Relaxed structures from a DFT study of N on O's site in amorphous InGaZnO4 of low density (5.24 g/cm³)

They can include metastable forms and reference structures, such as a clean host or a free molecule. Learned potentials proposed many of the starting structures, and made any amorphous part.

A periodic cell (Ga24In24NO95Zn24, charge +1), relaxed in r2SCAN:
168
Lattice="13.4297 0 0 0 13.4297 0 0 0 13.4297" pbc="T T T"
In 11.556 0.431 0.124
Zn 4.283 6 0.057
O 5.498 10.274 0.089
O 4.153 2.185 0.176
O 8.921 9.785 0.154
O 6.95 1.991 0.329
O 11.382 7.856 0.744
O 12.469 2.428 0.784
O 9.939 1.634 1.072
Ga 9.539 11.282 1.111
O 1.955 0.072 1.25
O 1.808 2.964 1.439
O 8.498 6.578 1.464
O 3.492 5.222 1.584
In 9.581 8.298 1.598
Ga 4.87 10.914 1.629
O 8.046 3.887 1.667
O 5.057 12.85 1.677
In 13.232 8.106 1.752
O 12.491 13.153 1.787
In 0.525 1.303 2.109
Ga 6.753 2.657 2.089
Ga 3.541 3.416 2.052
O 3.179 10.65 2.164
O 10.704 10.438 2.269
In 11.121 2.856 2.406
O 8.609 12.22 2.371
Zn 9.286 0.536 2.537
O 1.697 7.718 2.483
Zn 2.93 12.563 2.541
Zn 8.869 5.202 2.836
Zn 12.407 11.508 2.837
O 5.151 2.975 2.858
O 6.22 10.716 2.875
O 7.52 1.279 3.044
O 10.758 4.734 3.034
O 0.052 9.857 2.979
In 6.629 12.795 3.067
In 2.336 5.925 3.224
Zn 2.108 9.476 3.226
O 12.089 7.311 3.401
O 8.782 8.558 3.48
O 0.389 4.926 3.591
O 12.684 2.218 3.678
O 2.912 3.901 3.845
O 1.691 1.53 3.915
Zn 9.7 10.293 3.937
O 10.1 1.468 4.043
Ga 12.101 5.567 3.996
Ga 1.138 3.298 4.24
Ga 6.629 9.823 4.388
O 3.048 12.543 4.414
O 8.005 5.531 4.545
O 6.24 8.056 4.522
O 12.129 12.587 4.535
Ga 11.766 0.94 4.747
Ga 7.972 7.358 4.65
Zn 4.563 3.22 4.822
In 12.72 8.714 4.775
O 3.32 6.518 4.927
Zn 8.235 1.241 5.008
O 2.966 9.344 5.094
O 8.16 10.663 5.146
O 6.698 13.18 5.115
Ga 2.633 0.674 5.254
Zn 4.471 8.058 5.287
O 11.036 9.823 5.332
Zn 3.673 11.143 5.495
O 6.764 2.487 5.609
O 4.225 1.492 5.672
O 5.538 10.581 5.733
O 11.836 5.559 5.832
O 0.391 10.195 5.84
O 1.004 3.659 6.029
O 0.591 7.528 5.996
In 7.601 4.247 6.159
O 8.692 7.839 6.261
In 12.241 11.462 6.285
Ga 6.937 11.715 6.294
Ga 1.672 9.021 6.422
Ga 5.827 1.01 6.453
O 4.67 4.37 6.497
O 11.847 1.363 6.555
Ga 3.499 5.793 6.58
O 1.582 0.74 6.749
In 0.304 5.545 6.733
O 8.606 0.558 6.831
In 9.482 9.742 6.828
O 9.434 3.622 6.907
Zn 10 1.839 7.232
O 4.534 7.308 7.182
In 0.219 2.267 7.317
Zn 10.948 4.64 7.321
O 10.497 11.486 7.424
O 3.101 11.678 7.364
O 5.946 12.804 7.521
O 7.141 5.497 7.738
O 2.134 5.7 7.811
O 7.857 10.927 7.807
O 12.697 4.058 8.114
In 8.828 6.819 8.051
O 13.093 12.019 8.078
O 5.63 1.839 8.208
Zn 4.809 3.572 8.181
Ga 5.892 6.76 8.226
O 2.116 8.91 8.179
Ga 4.681 11.672 8.225
In 9.082 12.637 8.332
In 1.549 12.752 8.284
O 9.953 8.59 8.543
Zn 12.064 0.065 8.576
Zn 1.354 7.263 8.823
O 5.197 10.013 8.772
O 10.371 0.803 8.982
O 13.004 6.668 8.991
O 7.246 7.822 8.969
O 0.195 1.177 9.086
O 10.228 5.702 9.099
In 3.749 8.677 9.447
In 7.128 9.809 9.51
Ga 5.354 0.882 9.681
In 11.335 7.673 9.651
O 4.567 12.674 9.822
O 4.351 3.917 9.935
O 5.011 6.836 9.879
In 12.67 4.84 10.04
Zn 3.497 5.597 10.362
O 8.76 12.135 10.431
O 1.761 12.625 10.377
O 2.409 7.249 10.455
Zn 10.57 1.754 10.606
O 11.052 3.63 10.772
Zn 0.617 0.795 10.916
Zn 6.731 7.03 10.928
N 8.404 10.747 10.892
Ga 9.846 5.11 11.089
O 3.532 10.117 11.149
Ga 3.308 11.978 11.092
O 5.718 1.534 11.292
O 11.465 8.941 11.343
O 11.42 6.238 11.391
O 6.313 8.883 11.443
O 8.393 6.254 11.453
O 12.17 1.085 11.691
Zn 9.915 9.892 11.719
O 9.118 1.339 11.846
O 0.134 4.314 11.81
In 4.913 3.407 11.923
O 1.711 1.754 12.141
Ga 8.737 13.021 12.075
O 3.227 4.816 12.192
Zn 2.001 7.617 12.303
Ga 4.684 9.193 12.321
Zn 12.234 3.044 12.382
Ga 12.027 7.595 12.506
O 9.246 4.061 12.627
Zn 7.221 10.486 12.615
O 3.821 12.926 12.566
O 5.896 5.134 12.709
In 1.698 3.7 12.95
O 7.242 12.493 12.926
O 3.774 7.781 12.984
O 0.335 7.686 13.102
O 10.168 12.292 13.095
In 5.669 0.396 13.203
Ga 2.804 0.876 13.299
Ga 8.701 2.448 13.315
In 7.82 5.388 13.405

A periodic cell (Ga24In24NO95Zn24, charge +1), relaxed in HSE06:
168
Lattice="13.4297 0 0 0 13.4297 0 0 0 13.4297" pbc="T T T"
In 11.555 0.429 0.134
O 4.179 2.149 0.122
Zn 4.275 5.991 0.077
O 5.514 10.235 0.117
O 8.924 9.796 0.156
O 6.97 1.948 0.351
O 11.368 7.883 0.75
O 12.479 2.425 0.796
O 9.954 1.656 1.069
Ga 9.527 11.297 1.114
O 1.972 0.089 1.259
O 1.836 2.962 1.41
O 8.487 6.564 1.43
O 3.487 5.255 1.626
In 9.543 8.282 1.56
Ga 4.886 10.914 1.635
O 8.011 3.892 1.661
O 5.072 12.843 1.666
In 13.216 8.119 1.757
O 12.521 13.156 1.766
In 0.537 1.311 2.101
Ga 6.732 2.656 2.084
Ga 3.519 3.458 2.086
O 3.195 10.647 2.164
O 10.684 10.487 2.285
O 8.558 12.276 2.296
In 11.141 2.852 2.41
Zn 9.252 0.578 2.525
O 1.671 7.718 2.486
Zn 2.935 12.553 2.54
O 5.13 2.989 2.847
Zn 8.857 5.196 2.823
Zn 12.398 11.521 2.837
O 6.208 10.736 2.906
O 10.755 4.718 3.035
O 0.038 9.854 2.981
O 7.495 1.3 3.069
In 6.623 12.811 3.067
In 2.306 5.939 3.238
Zn 2.103 9.477 3.212
O 12.112 7.302 3.408
O 8.822 8.509 3.462
O 0.378 4.917 3.588
O 12.684 2.202 3.672
O 1.68 1.539 3.919
O 2.888 3.913 3.861
Zn 9.713 10.231 3.949
O 10.106 1.458 4.04
Ga 12.093 5.562 3.995
Ga 1.122 3.297 4.25
Ga 6.61 9.845 4.417
O 3.012 12.54 4.42
O 6.253 8.075 4.519
O 8.012 5.535 4.55
O 12.135 12.586 4.552
Ga 7.976 7.362 4.653
Ga 11.765 0.935 4.751
Zn 4.543 3.229 4.828
In 12.725 8.701 4.777
O 3.308 6.512 4.925
Zn 8.237 1.234 5.024
O 2.964 9.338 5.094
O 8.165 10.649 5.145
O 6.707 13.181 5.114
Ga 2.63 0.68 5.25
Zn 4.47 8.039 5.268
O 11.047 9.798 5.346
Zn 3.659 11.142 5.501
O 4.241 1.476 5.629
O 6.793 2.49 5.659
O 11.842 5.55 5.831
O 0.385 10.168 5.846
O 5.54 10.609 5.757
O 0.975 3.658 6.032
O 0.584 7.517 6
In 7.636 4.251 6.163
O 8.698 7.844 6.261
In 12.248 11.442 6.28
Ga 6.959 11.732 6.298
Ga 1.673 9.002 6.419
Ga 5.821 1.015 6.452
O 4.634 4.36 6.509
O 11.863 1.374 6.553
Ga 3.494 5.796 6.579
In 0.3 5.539 6.731
O 8.648 0.512 6.827
O 1.627 0.778 6.777
In 9.493 9.735 6.835
O 9.447 3.615 6.925
Zn 10.004 1.825 7.244
O 4.552 7.292 7.154
In 0.225 2.272 7.328
Zn 10.96 4.639 7.332
O 10.524 11.453 7.44
O 3.107 11.684 7.371
O 5.957 12.812 7.522
O 7.154 5.523 7.711
O 2.119 5.706 7.794
O 7.875 10.933 7.803
In 8.833 6.833 8.05
O 13.117 12.042 8.037
O 12.71 4.07 8.132
O 5.583 1.824 8.204
Zn 4.777 3.556 8.191
Ga 5.903 6.777 8.21
O 2.136 8.889 8.17
Ga 4.693 11.676 8.213
In 9.122 12.615 8.333
In 1.562 12.761 8.273
O 9.978 8.574 8.529
Zn 12.083 0.075 8.561
Zn 1.361 7.252 8.835
O 5.198 10.022 8.785
O 10.382 0.788 8.99
O 13.007 6.674 9.046
O 7.255 7.842 8.958
O 0.201 1.186 9.087
O 10.219 5.718 9.105
In 3.746 8.695 9.458
In 7.129 9.826 9.501
Ga 5.353 0.87 9.679
In 11.334 7.669 9.662
O 4.559 12.672 9.811
O 4.356 3.937 9.949
O 5.018 6.866 9.857
In 12.655 4.843 10.055
Zn 3.525 5.622 10.398
O 8.77 12.117 10.422
O 1.76 12.61 10.359
O 2.422 7.27 10.464
Zn 10.564 1.753 10.611
O 11.043 3.638 10.778
Zn 0.612 0.777 10.916
Zn 6.75 7.069 10.901
N 8.421 10.752 10.861
Ga 9.837 5.114 11.098
Ga 3.306 11.974 11.081
O 3.537 10.114 11.159
O 5.738 1.538 11.272
O 11.459 8.936 11.34
O 11.403 6.242 11.412
O 6.308 8.904 11.436
O 8.369 6.233 11.455
O 12.162 1.083 11.71
Zn 9.923 9.91 11.726
O 9.112 1.329 11.846
O 0.136 4.298 11.803
In 4.907 3.395 11.914
O 1.708 1.734 12.141
Ga 8.73 13.014 12.061
O 3.223 4.805 12.209
Zn 1.991 7.652 12.308
Ga 4.687 9.19 12.334
Zn 12.236 3.037 12.388
Ga 12.017 7.606 12.516
O 9.218 4.05 12.618
Zn 7.218 10.486 12.595
O 3.821 12.915 12.552
O 5.876 5.09 12.743
O 7.208 12.488 12.85
In 1.701 3.675 12.921
O 3.775 7.776 12.979
O 0.32 7.712 13.111
O 10.158 12.305 13.097
In 5.665 0.398 13.183
Ga 2.814 0.866 13.292
Ga 8.697 2.437 13.31
In 7.795 5.364 13.396

A periodic cell (Ga24In24NO95Zn24, net moment 1 μB), relaxed in r2SCAN:
168
Lattice="13.4297 0 0 0 13.4297 0 0 0 13.4297" pbc="T T T"
In 11.509 0.277 0.032
In 7.817 5.212 0.014
Zn 4.31 5.957 0.074
O 4.156 2.151 0.155
O 8.913 9.75 0.222
O 5.428 10.115 0.231
O 7.01 1.814 0.356
O 12.485 2.413 0.747
O 11.41 7.906 0.777
O 9.967 1.567 0.96
Ga 9.649 11.239 1.131
O 1.945 0.069 1.257
O 1.814 2.989 1.439
O 8.564 6.481 1.434
O 3.518 5.245 1.634
In 9.575 8.225 1.612
O 5.089 12.82 1.641
O 8.014 3.872 1.745
Ga 4.797 10.916 1.683
In 13.257 8.094 1.787
O 12.463 13.166 1.78
In 0.501 1.319 2.057
Ga 6.751 2.609 2.053
Ga 3.544 3.427 2.063
O 3.115 10.68 2.236
O 8.579 12.256 2.189
In 11.114 2.842 2.319
O 10.707 10.403 2.384
Zn 9.308 0.528 2.472
O 1.714 7.72 2.54
Zn 2.858 12.588 2.597
O 5.143 2.912 2.828
Zn 12.403 11.523 2.839
Zn 8.856 5.168 2.896
O 6.219 10.693 2.851
O 7.541 1.254 3.031
O 10.773 4.718 3.003
O 0.041 9.855 3.011
In 6.652 12.766 3.036
In 2.393 5.941 3.295
Zn 2.075 9.482 3.299
O 12.072 7.31 3.419
O 8.729 8.513 3.478
O 12.719 2.273 3.632
O 0.425 4.963 3.646
O 1.705 1.517 3.883
O 10.154 1.512 3.908
O 2.934 3.901 3.872
Ga 12.102 5.551 3.981
Zn 9.679 10.21 3.989
Ga 1.14 3.283 4.221
Ga 6.633 9.752 4.326
O 6.222 7.999 4.545
O 3.077 12.562 4.453
O 12.138 12.619 4.53
O 8.03 5.519 4.618
Ga 11.786 0.984 4.682
Ga 7.962 7.335 4.708
Zn 4.615 3.226 4.829
In 12.683 8.717 4.803
Zn 8.174 1.329 4.9
O 3.383 6.536 5.004
O 2.922 9.345 5.148
O 8.115 10.653 5.109
O 6.658 13.158 5.078
Ga 2.621 0.701 5.262
Zn 4.479 8.124 5.4
O 11.011 9.833 5.402
O 6.676 2.559 5.526
Zn 3.64 11.142 5.54
O 4.185 1.535 5.721
O 5.484 10.464 5.669
O 11.843 5.551 5.819
O 0.342 10.208 5.867
O 1.012 3.614 6.023
O 0.56 7.534 6.012
In 7.509 4.27 6.245
Ga 6.824 11.646 6.226
O 8.688 7.905 6.286
In 12.189 11.503 6.285
Ga 5.811 1.021 6.432
O 11.844 1.427 6.481
Ga 1.618 9.034 6.462
O 8.632 0.764 6.649
O 4.751 4.384 6.556
O 1.529 0.696 6.728
In 0.335 5.516 6.678
Ga 3.573 5.797 6.652
In 9.457 9.822 6.888
O 9.385 3.717 6.968
Zn 10.054 1.947 7.176
In 0.197 2.252 7.322
Zn 10.945 4.685 7.32
O 4.548 7.35 7.312
O 3.072 11.603 7.419
O 10.399 11.653 7.398
O 5.846 12.761 7.395
O 7.165 5.615 7.787
O 2.131 5.695 7.789
O 7.815 10.951 7.771
O 12.692 4.079 8.103
In 8.873 6.887 8.066
O 13.051 11.977 8.097
O 5.757 1.801 8.192
Zn 4.872 3.472 8.221
O 2.078 8.899 8.208
In 8.878 12.841 8.157
Ga 5.957 6.88 8.348
Ga 4.657 11.695 8.287
In 1.515 12.725 8.275
O 10.046 8.631 8.525
Zn 12.004 0.006 8.591
Zn 1.358 7.218 8.841
O 5.264 10.047 8.819
O 10.35 0.829 8.909
O 0.157 1.137 9.07
O 12.997 6.69 9.079
O 7.347 7.961 9.054
O 10.222 5.734 9.154
In 3.755 8.721 9.418
In 7.213 9.993 9.613
Ga 5.879 0.707 9.658
In 11.334 7.705 9.739
O 7.536 13.296 9.71
O 4.602 12.727 9.822
O 4.458 4.036 9.929
In 12.632 4.843 10.044
O 5.117 6.982 10.017
Zn 3.612 5.673 10.425
O 2.452 7.257 10.441
O 1.762 12.599 10.359
Zn 10.557 1.685 10.586
O 11.034 3.585 10.772
N 8.778 10.978 10.794
Zn 0.634 0.765 10.895
Zn 6.901 7.202 10.975
Ga 3.354 12.021 11.044
Ga 9.816 5.056 11.092
O 3.567 10.136 11.132
O 5.751 1.517 11.296
Ga 8.307 12.804 11.329
O 11.512 8.957 11.407
O 11.389 6.21 11.46
O 6.446 9.068 11.515
O 8.402 6.208 11.554
O 12.183 1.032 11.654
O 9.233 0.906 11.818
O 0.14 4.255 11.767
In 4.908 3.347 11.882
Zn 10.221 10.261 11.909
O 1.693 1.719 12.156
O 3.226 4.806 12.196
Zn 12.269 2.957 12.34
Zn 2.018 7.561 12.3
Ga 4.692 9.199 12.294
O 9.048 3.815 12.455
Ga 12.039 7.579 12.544
O 7.117 12.298 12.62
O 3.794 12.868 12.594
O 5.875 4.982 12.832
In 1.701 3.679 12.931
O 3.827 7.73 12.903
Zn 7.208 10.351 12.938
In 5.666 0.323 13.135
Ga 8.695 2.135 13.114
O 0.362 7.617 13.134
O 10.525 11.895 13.091
Ga 2.815 0.853 13.302

A periodic cell (Ga24In24NO95Zn24, net moment 1 μB), relaxed in HSE06:
168
Lattice="13.4297 0 0 0 13.4297 0 0 0 13.4297" pbc="T T T"
In 11.531 0.271 0.048
In 7.792 5.188 0
O 4.2 2.081 0.072
Zn 4.3 5.945 0.093
O 8.907 9.769 0.236
O 5.435 10.073 0.251
O 7.029 1.782 0.37
O 12.517 2.435 0.768
O 11.387 7.926 0.785
O 9.998 1.589 0.937
Ga 9.648 11.252 1.14
O 1.966 0.088 1.268
O 1.866 2.988 1.412
O 8.546 6.463 1.397
In 9.525 8.206 1.563
O 5.107 12.809 1.633
O 7.969 3.881 1.738
O 3.523 5.29 1.687
Ga 4.814 10.915 1.681
In 13.233 8.115 1.792
O 12.504 13.184 1.775
Ga 6.726 2.607 2.042
In 0.53 1.337 2.057
Ga 3.52 3.488 2.129
O 8.555 12.308 2.125
O 3.137 10.676 2.241
In 11.148 2.838 2.325
Zn 9.281 0.579 2.441
O 10.704 10.469 2.408
O 1.683 7.723 2.538
Zn 2.866 12.576 2.598
O 5.122 2.923 2.82
Zn 8.851 5.16 2.875
O 6.228 10.7 2.858
Zn 12.399 11.544 2.85
O 7.522 1.271 3.042
O 10.776 4.706 3.001
O 0.031 9.856 3.018
In 6.663 12.771 3.022
In 2.36 5.968 3.314
Zn 2.071 9.482 3.286
O 12.095 7.306 3.429
O 8.774 8.468 3.459
O 12.735 2.269 3.636
O 0.416 4.958 3.647
O 1.707 1.54 3.892
O 10.176 1.511 3.883
O 2.913 3.927 3.906
Ga 12.096 5.55 3.984
Zn 9.692 10.155 3.997
Ga 1.123 3.29 4.245
Ga 6.616 9.764 4.335
O 6.237 8.008 4.539
O 3.02 12.554 4.465
O 8.043 5.523 4.615
O 12.153 12.625 4.556
Ga 11.792 0.986 4.683
Ga 7.973 7.339 4.707
In 12.687 8.71 4.808
Zn 8.161 1.321 4.905
Zn 4.608 3.235 4.851
O 3.365 6.537 5.007
O 2.915 9.337 5.148
O 8.115 10.628 5.106
O 6.671 13.152 5.066
Ga 2.614 0.705 5.263
Zn 4.479 8.108 5.388
O 11.019 9.813 5.418
Zn 3.621 11.139 5.545
O 6.691 2.569 5.563
O 4.2 1.514 5.68
O 5.479 10.48 5.666
O 11.848 5.542 5.822
O 0.332 10.184 5.881
O 0.985 3.619 6.039
O 0.549 7.524 6.02
In 7.561 4.272 6.238
Ga 6.834 11.645 6.217
O 8.7 7.902 6.285
In 12.19 11.485 6.285
Ga 5.803 1.016 6.427
O 11.862 1.448 6.474
Ga 1.617 9.016 6.461
O 8.681 0.73 6.626
O 4.7 4.372 6.575
In 0.326 5.515 6.686
Ga 3.555 5.799 6.655
O 1.57 0.737 6.764
In 9.465 9.814 6.896
O 9.405 3.71 6.983
Zn 10.068 1.934 7.181
In 0.197 2.259 7.34
Zn 10.957 4.691 7.339
O 4.559 7.333 7.291
O 3.076 11.611 7.426
O 10.415 11.628 7.415
O 5.847 12.755 7.376
O 7.175 5.626 7.757
O 2.111 5.708 7.783
O 7.824 10.949 7.762
O 12.702 4.093 8.131
In 8.869 6.898 8.068
O 13.071 11.992 8.068
In 8.899 12.83 8.143
O 5.729 1.784 8.183
Zn 4.843 3.452 8.232
O 2.097 8.882 8.201
Ga 5.959 6.877 8.332
Ga 4.664 11.695 8.279
In 1.525 12.731 8.266
O 10.051 8.62 8.523
Zn 12.016 0.002 8.595
O 5.26 10.049 8.825
O 10.357 0.814 8.915
Zn 1.355 7.218 8.859
O 7.342 7.965 9.042
O 0.151 1.143 9.075
O 12.994 6.7 9.136
O 10.21 5.752 9.157
In 3.754 8.722 9.425
Ga 5.888 0.698 9.645
In 7.207 9.994 9.6
In 11.323 7.705 9.748
O 7.545 13.289 9.673
O 4.608 12.721 9.813
O 4.444 4.03 9.942
O 5.116 6.985 9.993
In 12.622 4.851 10.067
O 1.77 12.591 10.34
Zn 3.623 5.68 10.459
O 2.458 7.268 10.453
Zn 10.551 1.683 10.593
O 11.026 3.596 10.782
N 8.767 10.982 10.782
Zn 0.631 0.751 10.894
Zn 6.902 7.216 10.961
Ga 3.358 12.009 11.031
Ga 9.808 5.061 11.101
O 3.573 10.125 11.133
O 5.797 1.519 11.272
Ga 8.278 12.812 11.306
O 11.498 8.96 11.403
O 8.377 6.186 11.548
O 11.371 6.221 11.478
O 6.441 9.076 11.505
O 12.174 1.034 11.677
O 9.211 0.9 11.805
O 0.144 4.244 11.766
In 4.915 3.328 11.867
Zn 10.239 10.298 11.909
O 1.684 1.695 12.165
O 3.229 4.785 12.217
Zn 2.005 7.602 12.306
Ga 4.694 9.191 12.3
Zn 12.267 2.958 12.354
O 9.03 3.807 12.45
Ga 12.022 7.599 12.553
O 7.08 12.294 12.574
O 3.793 12.84 12.582
O 5.858 4.957 12.836
In 1.707 3.65 12.906
O 3.824 7.722 12.898
Zn 7.197 10.359 12.937
In 5.659 0.331 13.113
Ga 8.695 2.126 13.105
O 0.34 7.662 13.143
O 10.55 11.898 13.11
Ga 2.825 0.83 13.29

A periodic cell (Ga24In24NO95Zn24, charge -1), relaxed in r2SCAN:
168
Lattice="13.4297 0 0 0 13.4297 0 0 0 13.4297" pbc="T T T"
In 11.449 0.271 0.016
In 7.794 5.18 0.01
Zn 4.281 5.991 0.081
O 5.392 10.181 0.21
O 4.09 2.244 0.26
O 8.833 9.73 0.263
O 6.986 1.821 0.378
O 12.446 2.453 0.775
O 11.381 7.873 0.766
O 9.948 1.559 1.004
Ga 9.664 11.198 1.054
O 1.919 0.087 1.276
O 8.504 6.453 1.436
O 1.758 3.012 1.473
In 9.516 8.197 1.55
O 3.497 5.223 1.615
O 8.045 3.839 1.75
Ga 4.767 10.954 1.679
O 5.081 12.852 1.655
In 13.236 8.097 1.77
O 12.429 13.179 1.765
Ga 3.56 3.39 2.015
In 0.454 1.333 2.056
Ga 6.778 2.586 2.1
O 8.584 12.251 2.096
O 3.084 10.689 2.22
O 10.729 10.432 2.347
In 11.074 2.829 2.357
Zn 9.334 0.479 2.521
O 1.704 7.701 2.516
Zn 2.784 12.577 2.628
O 6.187 10.696 2.84
Zn 12.389 11.528 2.828
O 5.171 2.953 2.851
Zn 8.837 5.163 2.905
O 10.751 4.711 3.035
O 0.043 9.849 2.998
In 6.682 12.753 3.012
O 7.572 1.237 3.072
In 2.377 5.914 3.275
Zn 2.072 9.464 3.283
O 12.1 7.285 3.414
O 8.807 8.445 3.469
O 0.418 4.946 3.65
O 12.693 2.271 3.655
O 2.928 3.875 3.847
O 1.671 1.494 3.894
Zn 9.691 10.18 3.932
O 10.148 1.46 3.964
Ga 12.101 5.534 3.993
Ga 1.14 3.27 4.219
Ga 6.609 9.787 4.335
O 6.219 8.018 4.473
O 3.016 12.526 4.48
O 12.195 12.613 4.534
O 8.007 5.507 4.631
Ga 11.796 0.965 4.716
Ga 7.947 7.332 4.681
Zn 4.601 3.223 4.811
In 12.695 8.701 4.789
Zn 8.19 1.207 5.001
O 3.389 6.521 4.971
O 8.13 10.661 5.033
O 2.941 9.338 5.129
O 6.641 13.149 5.054
Ga 2.613 0.692 5.263
O 11.025 9.814 5.348
Zn 4.491 8.108 5.353
O 6.732 2.494 5.6
Zn 3.662 11.138 5.571
O 4.193 1.519 5.668
O 5.506 10.492 5.69
O 11.838 5.52 5.834
O 0.36 10.18 5.861
O 1.005 3.605 6.024
O 0.575 7.51 6.002
Ga 6.88 11.691 6.228
In 7.517 4.246 6.263
O 8.613 7.913 6.277
In 12.212 11.477 6.283
Ga 1.64 9.008 6.442
Ga 5.783 1.018 6.466
O 11.838 1.403 6.515
O 4.766 4.375 6.528
Ga 3.6 5.802 6.627
O 8.632 0.515 6.743
In 0.333 5.505 6.699
O 1.567 0.71 6.76
In 9.463 9.811 6.829
O 9.381 3.607 6.971
Zn 9.973 1.795 7.218
In 0.197 2.239 7.329
Zn 10.941 4.58 7.297
O 4.601 7.342 7.26
O 10.45 11.587 7.378
O 5.842 12.769 7.392
O 3.096 11.585 7.457
O 7.808 10.907 7.697
O 7.181 5.617 7.793
O 2.163 5.689 7.771
In 8.901 6.877 8.037
O 12.695 4.06 8.114
O 13.096 11.979 8.087
O 5.617 1.81 8.211
Zn 4.833 3.519 8.229
O 2.119 8.876 8.184
Ga 5.999 6.928 8.337
Ga 4.695 11.696 8.31
In 1.551 12.734 8.302
O 10.148 8.563 8.394
In 8.96 12.643 8.408
Zn 12.038 13.424 8.595
Zn 1.399 7.203 8.835
O 5.318 10.062 8.861
O 10.389 0.791 8.959
O 0.185 1.14 9.088
O 13.036 6.661 9.059
O 7.407 7.979 9.068
O 10.219 5.702 9.152
In 3.779 8.766 9.424
In 7.308 10.041 9.636
O 7.51 0.07 9.749
Ga 5.826 0.762 9.696
In 11.369 7.693 9.7
O 4.593 12.737 9.841
O 4.465 4.093 9.942
O 5.132 7.03 9.993
In 12.621 4.836 10.051
Zn 3.628 5.727 10.436
O 2.466 7.303 10.448
N 8.918 11.242 10.425
O 1.755 12.612 10.394
Zn 10.549 1.678 10.618
O 11.026 3.593 10.796
Zn 0.639 0.79 10.923
Zn 6.93 7.245 10.97
Ga 9.807 5.067 11.081
O 3.556 10.159 11.143
Ga 3.354 12.047 11.072
O 5.614 1.548 11.347
O 11.494 9.008 11.331
Ga 8.281 12.81 11.306
O 11.386 6.254 11.44
O 6.458 9.087 11.527
Zn 10.282 10.484 11.537
O 8.389 6.196 11.564
O 12.198 1.056 11.68
O 0.118 4.274 11.789
O 9.263 0.886 11.886
In 4.852 3.391 11.912
O 1.715 1.758 12.167
O 3.188 4.842 12.195
Zn 2.004 7.63 12.296
Ga 4.703 9.221 12.288
Zn 12.241 2.981 12.373
O 9.027 3.798 12.45
Ga 11.999 7.664 12.513
O 7.095 12.322 12.611
O 3.776 12.909 12.624
O 5.844 5.004 12.85
O 3.817 7.762 12.906
Zn 7.198 10.39 12.947
In 1.672 3.713 12.969
O 10.569 11.851 13.027
Ga 8.685 2.128 13.15
O 0.333 7.713 13.1
In 5.669 0.316 13.152
Ga 2.804 0.891 13.342
